Relaxed point defects in Li13Zn11N12 (P1)

Each is one defect in a periodic cell, named by the atoms that it adds and removes. Nearby atoms may have rearranged, and its site needn't be the most stable one. Unless it was free, the lattice is the bulk crystal's, which may come from another functional.

One N vacancy (Li39N35Zn33), relaxed in PBEsol:
107
Lattice="-5.1341 1.7113 7.2605 -5.133 5.1334 -7.2607 -5.1328 -11.9776 7.2601" pbc="T T T"
Zn -6.834 3.417 -4.812
Zn -3.433 3.417 -4.826
N -6.867 1.723 -3.579
N -6.868 5.122 -3.643
Zn -8.527 -1.723 -2.453
Zn -8.564 1.676 -2.352
Li -6.886 3.426 -2.39
Zn -8.549 5.192 -2.409
Li -6.848 0.006 -2.322
Zn -5.167 1.737 -2.342
N -8.528 -3.414 -1.215
N -8.561 -0.019 -1.23
N -5.129 0.014 -1.224
N -8.602 3.43 -1.198
N -5.162 3.436 -1.186
Li -10.246 -6.815 0.009
Li -8.613 -5.188 0.017
Zn -6.837 -3.468 -0.01
Zn -10.251 -3.393 0.022
Li -8.457 -1.672 -0.046
Li -5.259 -1.586 -0.035
Zn -10.235 -0.039 -0.041
Li -6.842 -0.003 -0.044
Zn -3.451 0.031 -0.031
Li -8.43 1.571 0.022
Li -5.221 1.665 0.05
Li -8.606 5.269 0.004
Zn -6.849 3.464 0.05
Zn -10.007 3.388 0.22
N -10.254 -5.092 1.242
N -6.836 -5.144 1.216
N -10.256 -1.694 1.21
N -6.836 -1.749 1.198
N -3.409 -1.7 1.204
N -10.29 1.697 1.218
N -3.433 1.691 1.232
N -6.851 1.757 1.248
N -10.288 5.084 1.228
Li -6.847 -0.003 2.212
Li -10.274 -6.841 2.338
Li -6.86 -3.421 2.345
Li -6.846 -6.856 2.387
Zn -11.956 -5.118 2.41
Zn -8.575 -5.145 2.441
Zn -5.138 -5.139 2.414
Li -10.265 -3.398 2.43
Zn -8.531 -1.709 2.36
Zn -5.174 -1.718 2.385
Li -10.277 -0.004 2.396
Li -3.42 0.009 2.409
Zn -8.528 1.751 2.428
Li -6.835 3.459 2.444
Li -3.408 -3.402 2.534
Zn -12.002 1.728 2.488
Zn -5.156 1.741 2.46
Li -10.299 3.423 2.55
N -8.566 -6.851 3.634
N -5.122 -6.845 3.61
N -11.956 -3.408 3.633
N -11.958 0.002 3.621
N -8.549 -0.009 3.614
N -5.145 -0.025 3.637
N -8.531 -3.397 3.659
N -5.147 -3.397 3.656
N -8.577 3.441 3.655
Zn -6.85 0.296 4.616
Zn -6.843 -3.692 4.682
Zn -6.855 -10.248 4.846
Li -5.111 -8.568 4.849
Zn -6.831 -6.86 4.817
Zn -10.312 -6.85 4.825
Li -5.065 -5.204 4.844
Li -11.978 -5.129 4.824
Li -11.936 -1.699 4.816
Li -8.634 -1.705 4.771
Li -5.061 -1.695 4.795
Zn -10.265 0.057 4.833
Li -8.577 -8.537 4.869
Zn -10.272 -3.472 4.856
Zn -13.641 -3.407 4.863
Li -8.629 1.794 4.856
Li -8.611 -5.218 4.961
Li -5.077 1.805 4.98
N -10.29 -5.152 6.027
N -13.665 -5.116 6.034
N -6.822 -5.129 6.031
N -10.221 -1.704 6.037
N -6.87 1.699 6.024
N -6.843 -8.552 6.056
Li -10.203 -6.797 7.248
Zn -11.977 -5.14 7.218
Li -6.77 -10.31 7.267
Zn -8.565 -8.584 7.299
Li -6.915 -6.805 7.251
Li -8.576 -5.176 7.255
Li -10.218 -3.568 7.258
Li -6.777 0.159 7.313
Li -6.915 -3.597 7.355
Zn -8.821 -1.681 7.462
N -8.554 -6.878 8.486
N -11.992 -6.824 8.483
N -8.551 -3.364 8.5
Li -8.55 -5.141 9.584
Li -8.552 -8.564 9.707
Zn -6.863 -6.855 9.657
Zn -10.24 -6.849 9.668
N -10.261 -8.547 10.922
